Relaxed point defects in BN (P63/mmc)

Each is one defect in a periodic cell, named by the atoms that it adds and removes. Nearby atoms may have rearranged, and its site needn't be the most stable one. Unless it was free, the lattice is the bulk crystal's, which may come from another functional.

One N vacancy (B40N39, charge +1), loosely relaxed in r2SCAN+rVV10:
79
Lattice="-6.2482 -2.1644 -7.006 6.2482 -2.1644 -7.006 -1.2496 -6.4933 7.006" pbc="T T T"
N -1.251 -6.496 -8.78
N 1.249 -6.496 -8.787
B -2.502 -5.774 -8.773
B -0.002 -5.776 -8.797
N -2.501 -4.331 -8.781
N -0.001 -4.331 -8.836
N 2.499 -4.331 -8.781
B -1.253 -3.609 -8.798
B 1.249 -3.609 -8.798
B -1.252 -7.939 -8.748
B -3.751 -3.61 -8.749
B 3.747 -3.61 -8.748
B -1.251 -9.385 -5.259
N -2.485 -8.686 -5.258
N -0.015 -8.691 -5.26
B -2.491 -7.213 -5.262
B -0.008 -7.218 -5.263
B 2.503 -7.205 -5.254
N -3.745 -6.489 -5.257
N -1.251 -6.496 -5.265
N 1.245 -6.5 -5.261
B 1.246 -5.052 -5.262
B -3.749 -5.041 -5.261
B -1.248 -5.046 -5.265
B 3.753 -5.034 -5.255
N -5.019 -4.292 -5.256
N -2.508 -4.326 -5.263
N -0.001 -4.326 -5.267
N 2.506 -4.325 -5.259
N 5.028 -4.294 -5.254
B -5.004 -2.874 -5.257
B -2.508 -2.889 -5.26
B 0 -2.882 -5.259
B 2.508 -2.889 -5.257
B 5.012 -2.876 -5.254
N -3.785 -2.151 -5.258
N -1.261 -2.163 -5.256
N 1.26 -2.162 -5.255
N 3.789 -2.158 -5.256
N -2.5 -8.66 -1.782
N -0.001 -8.66 -1.781
B -3.751 -7.938 -1.755
B -1.251 -7.938 -1.775
B 1.247 -7.938 -1.753
N -3.75 -6.496 -1.754
N -1.25 -6.496 -1.763
B -5 -5.774 -1.754
B -2.501 -5.774 -1.759
B -0.002 -5.774 -1.754
N -2.5 -4.331 -1.76
N 2.498 -4.331 -1.755
B -3.75 -3.61 -1.771
N -4.999 -8.66 -1.732
N 2.498 -8.66 -1.73
B -6.249 -7.938 -1.714
B 3.745 -7.937 -1.713
N -6.249 -6.495 -1.731
N 1.249 -6.496 -1.749
N 3.748 -6.495 -1.726
B 2.496 -5.774 -1.745
N -0.001 -4.331 -1.746
B -1.252 -3.61 -1.746
B 1.247 -3.61 -1.744
N -1.251 -2.167 -1.725
N 1.248 -2.167 -1.726
B -0.002 -1.447 -1.711
B -4.988 -7.202 1.749
B -2.495 -7.213 1.755
B 0.004 -7.213 1.756
B 2.495 -7.209 1.75
N -3.749 -6.489 1.754
N -1.247 -6.49 1.762
N 1.259 -6.489 1.755
B -1.248 -5.048 1.759
B 1.255 -5.044 1.754
N -2.491 -4.314 1.756
N 0.004 -4.32 1.757
B 0.006 -2.89 1.751
N -1.251 -6.495 5.331

One B vacancy (B39N40, charge -3), loosely relaxed in r2SCAN+rVV10:
79
Lattice="-6.2482 -2.1644 -7.006 6.2482 -2.1644 -7.006 -1.2496 -6.4933 7.006" pbc="T T T"
N -0.011 -4.425 -11.581
B -1.255 -7.94 -8.838
N -1.253 -6.495 -8.815
B -2.498 -5.775 -8.774
N 1.246 -6.492 -8.745
B -0.008 -5.766 -8.738
N -2.5 -4.33 -8.732
N 2.495 -4.328 -8.682
B -3.748 -3.606 -8.721
B -1.246 -3.612 -8.721
B 1.236 -3.611 -8.693
B 3.742 -3.604 -8.706
N -0.005 -4.33 -8.606
N -2.628 -8.634 -5.947
N 0.085 -8.644 -5.624
B -2.53 -7.291 -5.627
B 0.017 -7.28 -5.505
N -1.259 -6.51 -5.544
B 2.502 -7.215 -5.255
N -3.761 -6.487 -5.334
N 1.268 -6.475 -5.286
B -3.76 -5.056 -5.251
B -1.256 -5.097 -5.334
B 1.262 -5.049 -5.238
B 3.765 -5.044 -5.247
N -4.999 -4.336 -5.181
N -2.496 -4.339 -5.229
N -0.004 -4.34 -5.231
N 2.511 -4.32 -5.198
N 4.999 -4.335 -5.236
B -2.527 -2.887 -5.165
B 0.005 -2.898 -5.215
B 2.538 -2.865 -5.207
N -1.245 -2.174 -5.203
N 1.253 -2.166 -5.215
N 3.769 -2.15 -5.215
N -3.753 -2.164 -5.082
B 5.067 -2.854 -5.007
B -5.062 -2.861 -4.936
N 3.747 -6.495 -1.912
B -1.253 -7.942 -1.767
B 1.246 -7.938 -1.75
B 3.747 -7.926 -1.756
N -6.251 -6.493 -1.84
N -3.752 -6.493 -1.762
N -1.252 -6.494 -1.771
N 1.247 -6.494 -1.773
B -5.01 -5.772 -1.769
B -2.505 -5.773 -1.761
B -0.001 -5.774 -1.765
B 2.506 -5.779 -1.796
N 2.497 -4.331 -1.775
N -5.002 -8.657 -1.717
N -2.502 -8.658 -1.743
N -0.003 -8.659 -1.724
N 2.498 -8.656 -1.725
B -6.254 -7.928 -1.734
B -3.753 -7.938 -1.75
N -2.502 -4.328 -1.732
N -0.002 -4.328 -1.741
B -3.758 -3.606 -1.713
B -1.254 -3.606 -1.724
B 1.251 -3.608 -1.736
N -1.252 -2.163 -1.708
N 1.248 -2.164 -1.712
B -0.003 -1.437 -1.7
B 2.54 -7.18 1.529
B -5.036 -7.187 1.702
B 1.253 -5.052 1.725
N -2.488 -4.328 1.738
N -0.004 -4.329 1.747
B -2.498 -7.217 1.809
B 0.01 -7.209 1.802
N -3.719 -6.49 1.794
N -1.248 -6.497 1.8
N 1.234 -6.492 1.767
B -1.243 -5.05 1.763
B 0.002 -2.879 1.783
N -1.252 -6.492 5.282

One B vacancy (B39N40, charge -2, atomic moments summing to 0.8 μB), loosely relaxed in r2SCAN+rVV10:
79
Lattice="-6.2482 -2.1644 -7.006 6.2482 -2.1644 -7.006 -1.2496 -6.4933 7.006" pbc="T T T"
N 0.018 -4.407 -11.746
B -1.256 -7.936 -8.8
N -1.253 -6.492 -8.772
B -2.502 -5.772 -8.764
N 1.245 -6.49 -8.738
B -0.008 -5.765 -8.724
N -2.502 -4.328 -8.736
N 2.494 -4.326 -8.705
B -3.751 -3.606 -8.741
B -1.25 -3.608 -8.726
B 1.238 -3.607 -8.708
B 3.741 -3.604 -8.728
N -0.005 -4.327 -8.638
N -2.539 -8.613 -5.704
B -2.515 -7.254 -5.495
N -1.264 -6.481 -5.398
N 0.058 -8.623 -5.306
B -0.027 -7.231 -5.339
B 2.494 -7.224 -5.274
N -3.765 -6.487 -5.348
N 1.254 -6.49 -5.289
B -3.756 -5.061 -5.255
B -1.252 -5.061 -5.292
B 1.257 -5.051 -5.257
N 1.26 -2.168 -5.259
B 3.76 -5.052 -5.25
N -4.994 -4.355 -5.176
N -2.499 -4.334 -5.235
N 0.004 -4.329 -5.237
N 2.507 -4.327 -5.232
N 4.998 -4.343 -5.207
B -2.51 -2.892 -5.187
B 0.011 -2.888 -5.24
B 2.54 -2.871 -5.242
N -1.245 -2.171 -5.227
N 3.776 -2.158 -5.238
B 5.064 -2.861 -5.057
N -3.749 -2.193 -5.103
B -5.046 -2.893 -4.994
N 3.746 -6.492 -1.863
N 2.495 -8.655 -1.753
B -3.753 -7.936 -1.762
B -1.254 -7.939 -1.77
B 1.243 -7.936 -1.765
B 3.745 -7.93 -1.772
N -6.252 -6.491 -1.79
N -3.753 -6.491 -1.77
N -1.254 -6.492 -1.781
N 1.246 -6.492 -1.793
B -5.007 -5.769 -1.765
B -2.505 -5.771 -1.77
B -0.004 -5.772 -1.778
B 2.5 -5.774 -1.803
N -0.004 -4.327 -1.759
N 2.496 -4.328 -1.781
B 1.248 -3.607 -1.753
N -5.003 -8.656 -1.74
N -2.504 -8.657 -1.748
N -0.004 -8.656 -1.733
B -6.254 -7.932 -1.749
N -2.504 -4.327 -1.745
B -3.757 -3.604 -1.723
B -1.255 -3.605 -1.74
N -1.254 -2.162 -1.727
N 1.246 -2.164 -1.734
B -0.005 -1.439 -1.726
B 2.566 -7.19 1.584
B 0.011 -7.214 1.732
N -1.254 -6.501 1.74
N 1.246 -6.499 1.686
B -1.25 -5.056 1.729
B 1.251 -5.059 1.684
N -2.5 -4.337 1.723
N -0.007 -4.339 1.725
B -5.037 -7.241 1.801
B -2.506 -7.221 1.764
N -3.752 -6.502 1.763
B 0 -2.891 1.79
N -1.254 -6.492 5.258

One interstitial N atom (B40N41, charge -3), loosely relaxed in r2SCAN+rVV10:
81
Lattice="-6.2482 -2.1644 -7.006 6.2482 -2.1644 -7.006 -1.2496 -6.4933 7.006" pbc="T T T"
N -0.061 -4.381 -11.811
N -1.243 -6.472 -8.791
N 1.254 -6.471 -8.771
B -2.49 -5.753 -8.814
N -2.49 -4.314 -8.797
B -1.241 -3.594 -8.751
B 3.746 -3.594 -8.751
B -1.225 -7.927 -8.704
B 0.004 -5.749 -8.746
N 0.008 -4.31 -8.66
N 2.501 -4.313 -8.664
B -3.742 -3.57 -8.711
B 1.253 -3.59 -8.679
N -2.464 -8.694 -5.513
N -5.001 -4.3 -5.514
B -1.11 -9.474 -5.38
B -2.485 -7.257 -5.408
B 2.479 -7.265 -5.373
N -3.748 -6.507 -5.436
B -3.767 -5.04 -5.409
B -5 -2.744 -5.384
N -1.257 -6.506 -5.272
B -1.263 -5.072 -5.253
B 3.753 -5.071 -5.296
N -2.503 -4.351 -5.273
N 4.993 -4.354 -5.273
B 2.506 -2.894 -5.271
N 1.248 -2.177 -5.293
N 3.74 -2.179 -5.264
N 1.254 -6.505 -5.236
B 1.25 -5.073 -5.229
N -0.002 -4.344 -5.19
N 2.499 -4.344 -5.249
B -0.009 -2.897 -5.245
N -1.246 -2.179 -5.249
B -0.005 -7.25 -5.083
B -2.521 -2.896 -5.087
B 5.014 -2.894 -5.088
N -0.002 -8.606 -4.796
N -3.696 -2.218 -4.799
N -2.49 -8.644 -1.77
N 2.498 -8.645 -1.773
B -1.245 -7.927 -1.767
B 1.251 -7.925 -1.765
N -1.246 -6.478 -1.811
N 1.254 -6.477 -1.809
N 3.756 -6.477 -1.752
B -2.508 -5.761 -1.801
B 0.003 -5.756 -1.818
B 2.514 -5.76 -1.805
N -2.498 -4.313 -1.805
N 0.003 -4.312 -1.821
N 2.504 -4.312 -1.829
B -3.751 -3.587 -1.758
B -1.251 -3.588 -1.808
B 1.255 -3.58 -1.806
N -1.251 -2.151 -1.785
N 1.254 -2.147 -1.753
N 0.005 -8.639 -1.669
B -3.761 -7.933 -1.7
B 3.767 -7.933 -1.699
N -3.747 -6.478 -1.747
B -5.015 -5.762 -1.693
B 0 -1.406 -1.701
N -4.977 -8.652 -1.578
N -6.244 -6.458 -1.559
B -6.245 -7.926 -1.036
N -6.249 -7.937 0.489
N -3.79 -6.532 1.505
B -5.141 -7.314 1.626
B -2.539 -7.231 1.629
B 2.537 -7.229 1.612
N -1.259 -6.508 1.63
N 1.257 -6.508 1.612
B -1.25 -5.063 1.62
B 1.255 -5.061 1.581
N -2.507 -4.355 1.638
N 0.003 -4.335 1.588
B 0.018 -2.869 1.6
B 0 -7.226 1.664
N -1.264 -6.487 5.429

One interstitial B atom (B41N40, charge +3), loosely relaxed in r2SCAN+rVV10:
81
Lattice="-6.2482 -2.1644 -7.006 6.2482 -2.1644 -7.006 -1.2496 -6.4933 7.006" pbc="T T T"
N 0.06 -4.308 -12.466
N -0.003 -4.319 -8.938
N 2.502 -4.317 -8.932
B 1.248 -3.595 -8.924
N -1.251 -6.48 -8.775
N 1.25 -6.48 -8.785
B -2.505 -5.761 -8.775
B -0.002 -5.76 -8.833
N -2.499 -4.315 -8.765
B -1.249 -3.596 -8.826
B 3.745 -3.596 -8.807
B -1.266 -7.906 -8.644
B -3.744 -3.618 -8.629
N 0.001 -8.738 -5.495
B 0.003 -7.19 -5.481
B -2.464 -2.916 -5.459
N -3.805 -2.143 -5.477
N -1.249 -6.517 -5.395
N 1.25 -6.519 -5.405
B -1.239 -5.059 -5.404
B 1.253 -5.058 -5.402
N -2.507 -4.337 -5.385
N 0 -4.342 -5.435
N 2.502 -4.34 -5.37
B 0.006 -2.9 -5.364
B 4.97 -2.916 -5.425
N -1.261 -2.171 -5.368
B 3.747 -5.057 -5.304
N 5.014 -4.332 -5.324
B 2.497 -2.901 -5.334
N 1.249 -2.179 -5.292
N 3.763 -2.17 -5.34
B -1.312 -9.351 -5.165
B -2.501 -7.21 -5.217
B 2.512 -7.203 -5.245
B -3.733 -5.074 -5.211
B -4.993 -2.974 -5.158
N -2.507 -8.662 -5.118
N -3.741 -6.502 -5.145
N -4.994 -4.353 -5.112
N 0 -8.645 -1.934
N -2.499 -8.646 -1.77
B -1.249 -7.921 -1.835
B 1.246 -7.923 -1.826
N -1.251 -6.482 -1.803
N 1.252 -6.481 -1.791
B -0.002 -5.759 -1.797
N -2.499 -4.317 -1.806
N 0 -4.317 -1.768
B -3.746 -3.597 -1.836
B -1.249 -3.599 -1.781
N 2.498 -8.645 -1.748
B -2.492 -5.755 -1.75
B 2.491 -5.755 -1.73
N 2.499 -4.316 -1.741
B 1.246 -3.605 -1.721
N -1.251 -2.151 -1.737
B -3.725 -7.918 -1.629
B 3.722 -7.917 -1.613
N -3.748 -6.481 -1.637
N 3.75 -6.481 -1.63
B -4.983 -5.742 -1.641
N 1.25 -2.152 -1.619
B -0.008 -1.456 -1.609
N -4.986 -8.651 -1.5
B -6.247 -7.92 -1.463
N -6.247 -6.466 -1.52
B -6.254 -7.957 0.551
B -4.928 -7.185 1.827
B -2.476 -7.228 1.792
B 0.002 -7.234 1.814
B 2.48 -7.229 1.818
N -2.496 -4.332 1.795
B -0.009 -2.915 1.837
N -3.736 -6.495 1.87
N -1.247 -6.509 1.856
N 1.25 -6.506 1.885
B -1.251 -5.064 1.863
B 1.252 -5.063 1.907
N -0.001 -4.342 1.914
N -1.261 -6.486 5.523

One interstitial B atom (B41N40, charge +2, atomic moments summing to 0.7 μB), loosely relaxed in r2SCAN+rVV10:
81
Lattice="-6.2482 -2.1644 -7.006 6.2482 -2.1644 -7.006 -1.2496 -6.4933 7.006" pbc="T T T"
N 0.058 -4.309 -12.357
N -0.006 -4.32 -8.939
N 2.498 -4.317 -8.929
B 1.244 -3.598 -8.917
N -1.254 -6.481 -8.802
N 1.247 -6.479 -8.805
B -2.506 -5.762 -8.799
B -0.006 -5.764 -8.847
N -2.502 -4.318 -8.806
B -1.256 -3.596 -8.846
B 3.746 -3.595 -8.833
B -1.257 -7.916 -8.668
B -3.748 -3.604 -8.676
N 0.004 -8.728 -5.364
B 0.007 -7.198 -5.417
N -1.245 -6.516 -5.363
N 1.252 -6.515 -5.377
B -1.239 -5.06 -5.387
B 1.255 -5.057 -5.394
N -2.503 -4.335 -5.362
N 0.001 -4.342 -5.425
N 2.507 -4.341 -5.373
B -2.468 -2.91 -5.41
B 0.011 -2.899 -5.366
B 4.981 -2.909 -5.385
N -1.256 -2.173 -5.353
N -3.794 -2.144 -5.363
B 3.753 -5.059 -5.311
N 5.015 -4.33 -5.32
B 2.5 -2.9 -5.341
N 1.254 -2.175 -5.311
N 3.765 -2.171 -5.332
B -2.5 -7.211 -5.211
B 2.515 -7.205 -5.241
N -3.742 -6.503 -5.164
B -3.733 -5.073 -5.212
B -1.305 -9.353 -5.095
N -2.507 -8.66 -5.108
N -4.992 -4.354 -5.112
B -4.99 -2.967 -5.1
N -0.004 -8.648 -1.917
N -2.501 -8.648 -1.794
N 2.492 -8.646 -1.783
B -1.255 -7.924 -1.833
B 1.244 -7.924 -1.827
N -1.255 -6.484 -1.801
N 1.247 -6.483 -1.789
B -2.501 -5.758 -1.753
B -0.005 -5.761 -1.795
N -2.503 -4.317 -1.809
N -0.003 -4.319 -1.776
N 2.495 -4.318 -1.753
B -3.751 -3.598 -1.841
B -1.253 -3.598 -1.798
N -1.255 -2.154 -1.786
B -3.742 -7.925 -1.663
B 3.733 -7.926 -1.656
B -4.998 -5.75 -1.662
B 2.492 -5.759 -1.734
B 1.244 -3.599 -1.736
N 1.246 -2.153 -1.653
B -0.01 -1.441 -1.663
N -4.98 -8.658 -1.552
N -3.75 -6.481 -1.649
N 3.745 -6.482 -1.644
N -6.25 -6.457 -1.541
B -6.251 -7.926 -1.331
B -6.248 -7.941 0.602
B -2.474 -7.228 1.785
B 0.005 -7.228 1.784
B 2.486 -7.228 1.809
N -1.245 -6.507 1.817
N 1.254 -6.507 1.844
B -1.244 -5.063 1.832
N -2.492 -4.334 1.776
B -0.005 -2.912 1.823
B -4.928 -7.187 1.898
N -3.729 -6.493 1.878
B 1.252 -5.065 1.875
N 0.004 -4.34 1.871
N -1.273 -6.493 5.46

N in place of one B atom (B39N41, charge +2), loosely relaxed in r2SCAN+rVV10:
80
Lattice="-6.2482 -2.1644 -7.006 6.2482 -2.1644 -7.006 -1.2496 -6.4933 7.006" pbc="T T T"
N 0.004 -4.243 -12.258
N 1.249 -6.489 -8.752
B -0.001 -5.769 -8.765
N -2.501 -4.325 -8.778
N -0.001 -4.326 -8.825
N 2.499 -4.325 -8.794
B -3.753 -3.604 -8.753
B -1.254 -3.604 -8.804
B 1.25 -3.605 -8.814
B 3.748 -3.604 -8.764
B -1.252 -7.93 -8.696
N -1.251 -6.489 -8.729
B -2.504 -5.768 -8.75
N -1.245 -9.384 -5.254
N -2.414 -8.706 -5.252
N -0.084 -8.705 -5.255
B -2.475 -7.189 -5.251
B -0.023 -7.192 -5.258
N -1.25 -6.492 -5.259
N 1.234 -6.526 -5.255
B 1.245 -5.065 -5.262
B -3.739 -5.049 -5.251
B -1.241 -5.031 -5.264
N -2.496 -4.334 -5.262
N 0.004 -4.332 -5.271
N 2.496 -4.341 -5.259
B -4.958 -2.883 -5.25
B -2.473 -2.899 -5.264
B 0.003 -2.886 -5.269
B 2.476 -2.905 -5.262
N -3.74 -2.171 -5.259
N -1.249 -2.162 -5.268
N 1.251 -2.165 -5.268
N 3.743 -2.172 -5.258
B 2.505 -7.219 -5.249
N -3.732 -6.511 -5.247
B 3.75 -5.048 -5.247
N -5.001 -4.311 -5.246
N 5.012 -4.302 -5.244
B 4.966 -2.877 -5.248
N -2.501 -8.653 -1.822
N 0 -8.653 -1.834
B -3.752 -7.93 -1.763
B -1.251 -7.929 -1.811
B 1.249 -7.93 -1.775
N -1.251 -6.489 -1.795
N 1.248 -6.489 -1.758
B -2.501 -5.766 -1.767
B -0.002 -5.766 -1.771
N -2.5 -4.325 -1.763
N -0.001 -4.325 -1.758
B -3.749 -3.604 -1.764
B -1.251 -3.604 -1.758
N -5 -8.653 -1.727
N 2.498 -8.653 -1.74
B -6.249 -7.933 -1.693
B 3.745 -7.933 -1.7
N -6.249 -6.488 -1.664
N -3.75 -6.489 -1.749
N 3.747 -6.488 -1.671
B -4.998 -5.766 -1.72
B 2.495 -5.766 -1.725
N 2.498 -4.325 -1.735
B 1.246 -3.603 -1.747
N -1.25 -2.16 -1.744
N 1.248 -2.16 -1.736
B -0.002 -1.441 -1.724
B -4.99 -7.252 1.75
B -2.499 -7.212 1.749
B 2.495 -7.252 1.754
B 0.008 -7.218 1.75
N -3.781 -6.501 1.753
N -1.246 -6.494 1.758
N 1.285 -6.498 1.757
B -1.243 -5.051 1.765
B 1.254 -5.052 1.763
N -2.498 -4.329 1.766
N 0.011 -4.324 1.771
B 0.004 -2.884 1.765
N -1.251 -6.489 5.333

N in place of one B atom (B39N41, charge +1, atomic moments summing to 0.7 μB), loosely relaxed in r2SCAN+rVV10:
80
Lattice="-6.2482 -2.1644 -7.006 6.2482 -2.1644 -7.006 -1.2496 -6.4933 7.006" pbc="T T T"
N 0.006 -4.279 -12.256
N 1.247 -6.489 -8.757
B -2.504 -5.768 -8.751
B -0.003 -5.768 -8.763
N -2.502 -4.325 -8.769
N -0.003 -4.325 -8.8
N 2.497 -4.325 -8.781
B -3.753 -3.604 -8.752
B -1.254 -3.603 -8.783
B 1.247 -3.604 -8.787
B 3.746 -3.604 -8.759
B -1.253 -7.931 -8.724
N -1.252 -6.489 -8.741
N -1.243 -9.384 -5.255
N -2.444 -8.686 -5.252
N -0.047 -8.685 -5.255
B -2.479 -7.206 -5.254
B -0.016 -7.207 -5.258
B 2.505 -7.216 -5.251
N -1.249 -6.496 -5.261
N 1.241 -6.516 -5.256
B 1.247 -5.06 -5.261
B -3.742 -5.049 -5.253
B -1.245 -5.044 -5.265
N -2.497 -4.333 -5.263
N 0.001 -4.334 -5.27
N 2.5 -4.338 -5.258
B -4.972 -2.876 -5.252
B -2.485 -2.894 -5.263
B 0.004 -2.888 -5.267
B 2.49 -2.898 -5.26
B 4.986 -2.873 -5.251
N -3.741 -2.167 -5.259
N -1.248 -2.167 -5.267
N 1.253 -2.167 -5.264
N 3.748 -2.17 -5.256
N -3.738 -6.507 -5.248
B 3.756 -5.045 -5.248
N -5.003 -4.315 -5.247
N 5.015 -4.309 -5.244
N -2.502 -8.653 -1.795
N -0.002 -8.654 -1.798
B -3.753 -7.931 -1.758
B -1.253 -7.931 -1.783
B 1.247 -7.931 -1.762
N -3.751 -6.489 -1.752
N -1.252 -6.489 -1.779
N 1.247 -6.489 -1.753
B -2.502 -5.767 -1.762
B -0.003 -5.767 -1.762
N -2.501 -4.325 -1.761
N -0.002 -4.324 -1.754
B -3.751 -3.604 -1.761
B -1.253 -3.603 -1.754
N -5.001 -8.653 -1.736
N 2.497 -8.653 -1.742
B -6.251 -7.932 -1.719
B 3.745 -7.932 -1.721
N -6.25 -6.489 -1.701
N 3.746 -6.489 -1.702
B -5.001 -5.767 -1.737
B 2.495 -5.767 -1.735
N 2.497 -4.324 -1.738
B 1.246 -3.603 -1.745
N -1.252 -2.16 -1.743
N 1.247 -2.16 -1.738
B -0.003 -1.44 -1.732
B -5 -7.238 1.75
B -2.501 -7.218 1.749
B 0.01 -7.219 1.752
B 2.511 -7.239 1.753
N -3.77 -6.496 1.753
N -1.246 -6.498 1.757
N 1.279 -6.499 1.757
B -1.245 -5.055 1.763
B 1.256 -5.055 1.761
N -2.494 -4.326 1.763
N 0.008 -4.33 1.767
B 0.005 -2.888 1.763
N -1.252 -6.489 5.305

B in place of one N atom (B41N39, charge -2), relaxed in r2SCAN+rVV10:
80
Lattice="-6.2482 -2.1644 -7.006 6.2482 -2.1644 -7.006 -1.2496 -6.4933 7.006" pbc="T T T"
B 0.02 -4.314 -13.214
B -1.267 -7.953 -8.762
B -3.771 -3.613 -8.761
B 3.735 -3.614 -8.772
N -1.266 -6.505 -8.72
N 1.232 -6.503 -8.699
B -2.515 -5.78 -8.716
B -0.019 -5.782 -8.72
N -2.517 -4.337 -8.721
N -0.017 -4.338 -8.708
N 2.483 -4.338 -8.725
B -1.268 -3.617 -8.721
B 1.232 -3.617 -8.726
B 4.993 -2.887 -5.659
B -1.23 -9.337 -5.649
B -4.958 -2.888 -5.646
N -2.495 -8.62 -5.32
N 0.031 -8.617 -5.319
N -4.966 -4.34 -5.319
N 4.996 -4.34 -5.335
N -3.704 -2.155 -5.317
N 3.736 -2.155 -5.333
B -2.49 -7.209 -5.173
B 0.023 -7.206 -5.186
B 2.517 -7.207 -5.166
N -1.233 -6.475 -5.158
B -3.742 -5.041 -5.171
B 3.773 -5.043 -5.213
N -2.478 -4.318 -5.161
N 2.511 -4.319 -5.189
B -2.484 -2.867 -5.201
B 0.017 -2.87 -5.16
B 2.517 -2.866 -5.218
N -1.226 -2.148 -5.174
N 1.257 -2.15 -5.184
N -3.739 -6.484 -5.096
N 1.272 -6.475 -5.127
B -1.236 -5.039 -5.143
B 1.272 -5.035 -5.145
N 0.018 -4.314 -5.136
N -5.017 -8.666 -1.774
N 2.484 -8.667 -1.799
B -6.283 -7.955 -1.809
B 3.746 -7.954 -1.839
N -6.265 -6.505 -1.775
N 3.732 -6.504 -1.786
N -1.266 -2.172 -1.783
N 1.232 -2.172 -1.78
B -0.018 -1.435 -1.827
N -2.516 -8.667 -1.697
N -0.016 -8.666 -1.706
B -3.774 -7.949 -1.716
B -1.267 -7.946 -1.694
B 1.239 -7.948 -1.732
N -3.766 -6.503 -1.685
N -1.266 -6.502 -1.677
N 1.234 -6.503 -1.7
B -5.023 -5.786 -1.713
B -2.52 -5.781 -1.674
B -0.015 -5.78 -1.681
B 2.488 -5.785 -1.718
N -2.516 -4.337 -1.679
N -0.016 -4.337 -1.69
N 2.484 -4.338 -1.691
B -3.768 -3.616 -1.699
B -1.266 -3.608 -1.71
B 1.233 -3.609 -1.712
B -4.99 -7.208 1.715
B 2.526 -7.207 1.712
B 0.016 -2.863 1.712
B -2.481 -7.199 1.801
B 0.015 -7.199 1.795
N -3.727 -6.48 1.799
N -1.234 -6.478 1.771
N 1.259 -6.483 1.797
B -1.23 -5.037 1.8
B 1.264 -5.042 1.836
N -2.485 -4.326 1.836
N 0.015 -4.32 1.8
N -1.267 -6.503 4.954

B in place of one N atom (B41N39, charge -1, atomic moments summing to 0.4 μB), relaxed in r2SCAN+rVV10:
80
Lattice="-6.2482 -2.1644 -7.006 6.2482 -2.1644 -7.006 -1.2496 -6.4933 7.006" pbc="T T T"
B 0.022 -4.314 -13.15
B -1.272 -7.952 -8.77
B -3.773 -3.617 -8.769
B 3.728 -3.619 -8.768
N -1.27 -6.507 -8.745
N 1.227 -6.507 -8.726
B -2.52 -5.783 -8.735
B -0.023 -5.784 -8.746
N -2.521 -4.34 -8.745
N -0.021 -4.34 -8.747
N 2.478 -4.342 -8.742
B -1.272 -3.619 -8.746
B 1.229 -3.619 -8.745
B -1.229 -9.283 -5.666
B -4.907 -2.911 -5.663
B 4.95 -2.911 -5.667
N -2.49 -8.608 -5.352
N 0.032 -8.607 -5.358
N -4.954 -4.339 -5.352
N 4.993 -4.343 -5.362
N -3.692 -2.157 -5.359
N 3.731 -2.159 -5.359
B -2.483 -7.193 -5.179
B 0.028 -7.192 -5.192
B 2.519 -7.204 -5.158
B -3.726 -5.042 -5.18
B 3.765 -5.047 -5.212
N -2.472 -4.315 -5.153
N 2.513 -4.317 -5.173
B -2.467 -2.868 -5.204
B 2.508 -2.869 -5.212
N -1.219 -2.147 -5.153
N 1.26 -2.147 -5.158
N -3.732 -6.48 -5.106
N -1.227 -6.47 -5.149
N 1.275 -6.471 -5.123
B -1.228 -5.034 -5.127
B 1.273 -5.033 -5.128
N 0.022 -4.312 -5.115
B 0.022 -2.87 -5.135
N -5.019 -8.669 -1.777
N 2.478 -8.671 -1.778
B -6.274 -7.952 -1.795
B 3.729 -7.951 -1.796
N -6.27 -6.507 -1.777
N 3.728 -6.506 -1.77
N -1.27 -2.176 -1.765
N 1.229 -2.177 -1.766
B -0.021 -1.451 -1.79
N -2.52 -8.669 -1.72
N -0.021 -8.668 -1.72
B -3.773 -7.949 -1.728
B -1.271 -7.947 -1.704
B 1.231 -7.949 -1.728
N -3.77 -6.505 -1.696
N -1.27 -6.503 -1.674
N 1.23 -6.505 -1.695
B -5.024 -5.787 -1.729
B -2.523 -5.784 -1.68
B -0.02 -5.782 -1.678
B 2.481 -5.785 -1.717
N -2.52 -4.34 -1.685
N -0.02 -4.339 -1.685
N 2.479 -4.341 -1.702
B -3.772 -3.62 -1.715
B -1.271 -3.615 -1.707
B 1.229 -3.616 -1.713
B -4.982 -7.203 1.68
B 2.527 -7.204 1.682
B 0.021 -2.864 1.682
B -2.479 -7.199 1.827
B 0.022 -7.198 1.822
N -3.729 -6.479 1.803
N -1.23 -6.478 1.823
N 1.27 -6.479 1.801
B -1.228 -5.036 1.821
B 1.269 -5.035 1.835
N -2.483 -4.325 1.849
N 0.018 -4.314 1.801
N -1.272 -6.505 5.115
